Relaxed structures: CdBr2 on Mo0.75W0.25Te2

In the stack, the two sheets are strained by up to about 3% to share a cell.

The stack (Br26Cd13Mo12Te32W4), relaxed in r2SCAN+rVV10:
87
Lattice="14.2685 0 0 -7.1343 12.3569 0 0 0 24.4745" pbc="T T F"
Te -0.001 2.059 7.013
Te 3.568 2.06 7.012
Te 7.135 2.061 7.012
Te 10.702 2.059 7.013
Te -1.785 5.147 7.007
Te 1.784 5.147 7.011
Te 5.351 5.148 7.011
Te 8.916 5.149 7.013
Te -3.57 8.238 7.008
Te 0.001 8.236 7.006
Te 3.568 8.236 7.011
Te 7.134 8.237 7.013
Te -5.352 11.329 7.009
Te -1.783 11.33 7.007
Te 1.786 11.327 7.006
Te 5.352 11.327 7.013
Mo 0.003 -0.001 8.801
Mo 3.566 0 8.796
Mo 7.142 -0.001 8.794
Mo -1.784 3.093 8.8
W 1.784 3.088 8.801
Mo 5.353 3.093 8.801
W 8.919 3.09 8.802
Mo -3.567 6.178 8.796
Mo -0.005 6.174 8.793
Mo 3.57 6.173 8.799
Mo 7.13 6.177 8.801
Mo -5.353 9.274 8.796
W -1.784 9.27 8.787
Mo 1.785 9.269 8.792
W 5.35 9.267 8.801
Mo 3.566 12.354 8.799
Te -0.002 2.06 10.59
Te 3.573 2.059 10.588
Te 7.139 2.056 10.587
Te 10.702 2.058 10.589
Te 1.778 5.148 10.585
Te 5.35 5.147 10.594
Te -1.79 5.153 10.584
Te 8.917 5.154 10.589
Te -3.568 8.245 10.576
Te -0.003 8.235 10.57
Te 3.562 8.231 10.584
Te 7.135 8.24 10.589
Te -5.346 11.332 10.587
Te -1.776 11.329 10.574
Te 1.786 11.32 10.581
Te 5.351 11.325 10.59
Br 12.383 0.806 14.302
Br 1.954 1.752 14.302
Br 5.792 2.707 14.303
Br 9.64 3.654 14.303
Br -0.779 4.603 14.309
Br 3.061 5.56 14.307
Br 6.896 6.503 14.301
Br -3.53 7.447 14.316
Br 0.315 8.412 14.322
Br 4.154 9.365 14.306
Br 7.988 10.303 14.305
Br -2.443 11.257 14.319
Br 1.403 12.219 14.312
Cd 0.31 0.171 15.896
Cd 4.149 1.124 15.897
Cd 7.992 2.072 15.898
Cd 11.834 3.02 15.898
Cd 1.407 3.972 15.897
Cd 5.249 4.923 15.896
Cd 9.09 5.871 15.896
Cd -1.337 6.822 15.901
Cd 2.507 7.775 15.899
Cd 6.348 8.725 15.896
Cd -4.082 9.676 15.9
Cd -0.238 10.627 15.901
Cd 3.603 11.576 15.897
Br 6.346 0.487 17.486
Br 10.189 1.437 17.487
Br -0.239 2.387 17.487
Br 3.602 3.338 17.486
Br 7.444 4.288 17.485
Br -2.981 5.237 17.487
Br 0.859 6.19 17.486
Br 4.701 7.142 17.486
Br 8.542 8.092 17.486
Br -1.885 9.041 17.487
Br 1.958 9.993 17.487
Br 5.798 10.944 17.486
Br -4.631 11.894 17.488
